Relaxed structures: Fm-3m LaH2(110) on Fddd TiSi2(111)

4 cells of LaH2(110) on 4 of TiSi2(111), with [1-11] along [1-21]; the film is strained by +3.8% and −4.0% in the plane and −0.5% along its normal. The learned potential PET-MAD placed the film on the substrate, for up to three pairs of terminations. DFT then relaxed up to 6 Å on each side of the interface, with the rest of the substrate held and the rest of the film rigid, and the same atoms of each slab alone.

The interface (48 H, 24 La, 64 Si and 32 Ti atoms), relaxed in r2SCAN+rVV10:
168
Lattice="8.3134 -4.729 0 2.399 9.4581 0 0 0 38.4" pbc="T T F"
Si 2.395 -0.76 6.584
Si 7.151 -0.76 6.584
Si 3.594 3.969 6.584
Si 8.351 3.969 6.584
Si 8.448 -2.696 7.162
Si 4.891 2.034 7.162
Si 9.648 2.034 7.162
Si 6.091 6.763 7.162
Ti 4.818 -0.42 7.507
Ti 1.262 4.309 7.507
Ti 6.018 4.309 7.507
Ti 2.461 9.039 7.507
Ti 5.993 -3.191 8.307
Ti 2.436 1.538 8.307
Ti 7.193 1.538 8.307
Ti 3.636 6.267 8.307
Si 2.482 -0.974 8.918
Si 7.238 -0.974 8.918
Si 3.681 3.755 8.918
Si 8.438 3.755 8.918
Si 8.402 -3.79 9.649
Si 4.845 0.939 9.649
Si 9.602 0.939 9.649
Si 6.045 5.668 9.649
Si 4.775 -1.561 9.921
Si 1.218 3.168 9.921
Si 5.975 3.168 9.921
Si 2.418 7.897 9.921
Si 2.374 0.414 10.895
Si 7.13 0.414 10.895
Si 3.574 5.144 10.895
Si 8.33 5.144 10.895
Ti 7.188 -2.147 11.205
Ti 3.631 2.582 11.205
Ti 8.388 2.582 11.205
Ti 4.831 7.311 11.205
Ti 4.798 -0.218 12.112
Ti 1.241 4.511 12.112
Ti 5.998 4.511 12.112
Ti 2.441 9.24 12.112
Si 4.819 -2.74 12.436
Si 1.262 1.989 12.436
Si 6.018 1.989 12.436
Si 2.461 6.718 12.436
Si 2.441 -0.826 13.365
Si 7.197 -0.826 13.365
Si 3.64 3.903 13.365
Si 8.397 3.903 13.365
Si 7.135 -3.327 13.646
Si 3.578 1.402 13.646
Si 8.334 1.402 13.646
Si 4.777 6.131 13.646
Si 4.757 -1.414 14.575
Si 1.2 3.315 14.575
Si 5.956 3.315 14.575
Si 2.399 8.044 14.575
Ti 1.22 0.793 14.899
Ti 5.977 0.793 14.899
Ti 2.42 5.522 14.899
Ti 7.176 5.522 14.899
Ti 7.146 -2.017 15.843
Ti 3.592 2.711 15.821
Ti 8.356 2.695 15.842
Ti 4.788 7.433 15.821
Si 3.642 0.158 16.124
Si 4.809 4.916 16.119
Si 8.366 0.185 16.201
Si 9.578 4.919 16.166
Si 4.831 -2.599 17.104
Si 1.226 2.137 17.052
Si 5.997 2.066 17.082
Si 2.441 6.838 17.105
Si 1.158 -0.346 17.251
Si 2.375 4.336 17.349
Si 7.099 4.388 17.257
Si 5.955 -0.406 17.42
Si 3.522 1.518 18.148
Si 4.876 6.188 18.266
Si 7.056 -3.212 18.351
Si 8.474 1.345 18.498
Ti 3.587 -0.954 18.644
Ti 4.705 3.696 18.558
Ti 8.333 -1.091 18.67
Ti 9.455 3.737 18.669
Si 7.054 3.044 19.27
Ti 1.141 0.873 19.44
Si 3.579 7.839 19.386
Ti 7.137 5.604 19.51
Ti 2.572 5.579 19.56
Ti 5.894 0.858 19.658
Si 2.351 3.1 19.821
Si 5.921 -1.654 20.085
Si 3.57 1.048 20.536
Si 4.81 5.008 20.732
Si 9.537 5.303 20.849
Si 1.998 7.641 21.166
H 6.374 1.366 21.539
H 4.831 3.791 21.823
La 8.458 0.168 21.908
La 5.324 7.623 21.898
La 7.134 3.697 22.122
H 3.352 0.488 22.181
La 1.298 1.464 22.463
H 1.953 3.62 22.473
H 8.377 -1.634 23.541
H 7.808 1.92 23.729
H 6.245 5.678 23.745
La 6.295 -2.661 23.845
H 4.329 -1.314 23.822
La 5.005 0.98 23.792
La 3.592 4.474 23.805
H 6.881 -0.332 23.852
H 1.472 5.535 23.903
H 4.049 6.782 23.868
H 1.896 -0.36 24.016
H 5.605 3.233 23.95
H 2.963 2.157 24.059
La 10.3 3.207 24.131
H 8.304 4.451 24.082
H 8.201 -3.931 24.268
H 7.635 -2.093 25.849
H 3.688 0.33 25.833
La 8.322 0.258 25.795
H 2.155 3.839 25.825
La 5.399 7.424 25.809
La 1.529 1.449 25.929
H 6.214 1.476 25.866
La 6.85 3.858 25.909
H 4.75 5.052 25.896
H 7.51 6.221 25.898
H 8.908 2.592 25.99
H 3.311 8.579 26.03
H 8.528 -3.844 27.84
La 6.402 -2.667 27.832
H 4.27 -1.489 27.838
H 7.05 -0.298 27.84
La 4.923 0.88 27.832
H 9.626 0.875 27.838
H 2.791 2.058 27.838
H 5.571 3.249 27.84
La 10.28 3.244 27.832
La 3.445 4.427 27.832
H 8.147 4.422 27.838
H 4.092 6.796 27.84
H 7.734 -2.059 29.813
H 3.586 0.274 29.816
H 6.255 1.488 29.813
H 8.942 2.638 29.816
H 2.107 3.821 29.816
H 4.777 5.035 29.813
H 7.463 6.185 29.816
H 3.298 8.581 29.813
La 8.34 0.288 29.863
La 1.505 1.47 29.863
La 6.861 3.834 29.863
La 5.383 7.381 29.863
La 6.404 -2.669 31.59
La 4.925 0.877 31.59
La 10.281 3.242 31.59
La 3.447 4.424 31.59
H 8.416 -3.907 31.835
H 4.385 -1.435 31.846
H 6.937 -0.36 31.835
H 9.741 0.93 31.846
H 2.906 2.112 31.846
H 5.459 3.187 31.835
H 8.262 4.476 31.846
H 3.98 6.734 31.835

The strained slab of Fm-3m LaH2(110) alone (48 H and 24 La atoms), relaxed in r2SCAN+rVV10:
72
Lattice="8.3134 -4.729 0 2.399 9.4581 0 0 0 23.04" pbc="T T F"
H 7.78 -2.041 6.568
H 3.549 0.234 6.57
H 6.302 1.506 6.569
H 8.905 2.598 6.57
H 2.07 3.781 6.57
H 4.823 5.052 6.568
H 7.426 6.145 6.57
H 3.344 8.599 6.568
La 8.343 0.279 6.745
La 1.508 1.461 6.745
La 6.864 3.826 6.745
La 5.386 7.373 6.745
H 8.506 -3.866 8.543
La 6.404 -2.676 8.543
H 4.302 -1.486 8.543
H 7.027 -0.319 8.543
La 4.925 0.87 8.543
H 9.658 0.878 8.543
H 2.824 2.061 8.543
H 5.548 3.227 8.543
La 10.282 3.235 8.543
La 3.447 4.417 8.543
H 8.18 4.425 8.543
H 4.07 6.774 8.543
H 7.7 -2.082 10.541
H 3.629 0.277 10.541
La 8.343 0.28 10.547
La 1.508 1.462 10.547
H 6.222 1.465 10.541
H 8.985 2.642 10.541
H 2.151 3.824 10.541
La 6.864 3.826 10.547
H 4.743 5.011 10.541
H 7.507 6.189 10.541
La 5.385 7.373 10.547
H 3.264 8.558 10.541
H 8.532 -3.854 12.511
La 6.405 -2.676 12.503
H 4.273 -1.498 12.509
H 7.053 -0.307 12.511
La 4.927 0.871 12.503
H 9.629 0.866 12.509
H 2.795 2.049 12.509
H 5.574 3.24 12.511
La 10.283 3.235 12.503
La 3.448 4.418 12.503
H 8.151 4.413 12.509
H 4.096 6.787 12.511
H 7.737 -2.068 14.484
H 3.589 0.265 14.487
La 8.343 0.279 14.534
La 1.509 1.461 14.534
H 6.259 1.479 14.484
H 8.945 2.629 14.487
H 2.11 3.811 14.487
La 6.865 3.825 14.534
H 4.78 5.026 14.484
H 7.467 6.176 14.487
La 5.386 7.372 14.534
H 3.302 8.572 14.484
La 6.407 -2.679 16.261
La 4.929 0.868 16.261
La 10.285 3.233 16.261
La 3.45 4.415 16.261
H 8.419 -3.916 16.506
H 4.388 -1.444 16.517
H 6.941 -0.369 16.506
H 9.744 0.921 16.517
H 2.909 2.103 16.517
H 5.462 3.178 16.506
H 8.266 4.467 16.517
H 3.983 6.725 16.506
